Relaxed surfaces of BaRh2AsSi (Cmcm)

Miller indices refer to the conventional cell with roughly a = 5.7 Å, b = 12.5 Å, c = 5.7 Å. A slab's termination, or an adsorbate's site, needn't be the most stable one. Unless it was free, the lattice is the bulk crystal's, which may come from another functional.

A (010) slab (4 As, 4 Ba, 8 Rh and 4 Si atoms), relaxed in RPBE:
20
Lattice="5.8329 0 0 0 5.8467 0 0 0 28.6548" pbc="T T F"
Ba 4.375 0 8.278
As 4.375 2.923 9.706
Si 1.458 0 9.89
Rh 2.917 1.47 11.113
Rh 5.832 1.47 11.113
Rh 2.917 4.377 11.113
Rh 5.832 4.377 11.113
Si 4.375 0 12.285
As 1.458 2.923 12.468
Ba 1.458 0 14.303
Ba 4.375 2.923 14.352
As 4.375 0 16.187
Si 1.458 2.923 16.37
Rh 0.001 1.454 17.541
Rh 2.916 1.454 17.541
Rh 0.001 4.393 17.541
Rh 2.916 4.393 17.541
Si 4.375 2.923 18.765
As 1.458 0 18.949
Ba 1.458 2.923 20.377

A (010) slab with C added as an adsorbate (4 As, 4 Ba, 1 C, 8 Rh and 4 Si atoms), relaxed in RPBE with the first 13 atoms held:
21
Lattice="5.8329 0 0 0 5.8467 0 0 0 28.6548" pbc="T T F"
Ba 4.375 0 7.028
As 4.375 2.923 8.456
Si 1.458 0 8.64
Rh 2.917 1.47 9.863
Rh 5.832 1.47 9.863
Rh 2.917 4.377 9.863
Rh 5.832 4.377 9.863
Si 4.375 0 11.035
As 1.458 2.923 11.218
Ba 1.458 0 13.053
Ba 4.375 2.923 13.102
As 4.375 0 14.937
Si 1.458 2.923 15.12
Rh 2.92 1.467 16.263
Rh 5.829 1.467 16.263
Rh 2.92 4.38 16.263
Rh 5.829 4.38 16.263
As 1.458 0 17.597
Si 4.375 2.923 17.584
Ba 1.458 2.923 19.436
C 4.375 2.923 19.361

A (010) slab with CH3 added as an adsorbate (4 As, 4 Ba, 1 C, 3 H, 8 Rh and 4 Si atoms), relaxed in RPBE with the first 13 atoms held:
24
Lattice="5.8329 0 0 0 5.8467 0 0 0 28.6548" pbc="T T F"
Ba 4.375 0 7.028
As 4.375 2.923 8.456
Si 1.458 0 8.64
Rh 2.917 1.47 9.863
Rh 5.832 1.47 9.863
Rh 2.917 4.377 9.863
Rh 5.832 4.377 9.863
Si 4.375 0 11.035
As 1.458 2.923 11.218
Ba 1.458 0 13.053
Ba 4.375 2.923 13.102
As 4.375 0 14.937
Si 1.458 2.923 15.12
Rh 2.917 1.467 16.346
Rh 5.832 1.467 16.346
Rh 0.01 4.409 16.266
Rh 2.906 4.409 16.265
Si 4.374 2.997 17.474
As 1.458 5.796 17.725
Ba 1.456 2.777 19.056
C 4.369 3.517 19.467
H 3.537 4.219 19.664
H 5.212 4.2 19.686
H 4.352 2.718 20.238

A (010) slab with CH3 added as an adsorbate (4 As, 4 Ba, 1 C, 3 H, 8 Rh and 4 Si atoms), relaxed in RPBE with the first 13 atoms held:
24
Lattice="5.8329 0 0 0 5.8467 0 0 0 28.6548" pbc="T T F"
Ba 4.375 0 7.028
As 4.375 2.923 8.456
Si 1.458 0 8.64
Rh 2.917 1.47 9.863
Rh 5.832 1.47 9.863
Rh 2.917 4.377 9.863
Rh 5.832 4.377 9.863
Si 4.375 0 11.035
As 1.458 2.923 11.218
Ba 1.458 0 13.053
Ba 4.375 2.923 13.102
As 4.375 0 14.937
Si 1.458 2.923 15.12
Rh 0.003 1.457 16.297
Rh 2.914 1.457 16.297
Rh 0.002 4.389 16.297
Rh 2.915 4.389 16.297
Si 4.375 2.923 17.44
As 1.46 5.846 17.673
Ba 1.379 2.917 19.581
H 4.154 1.988 20.603
H 4.154 3.801 20.643
C 4.713 2.887 20.933
H 4.762 2.863 22.039
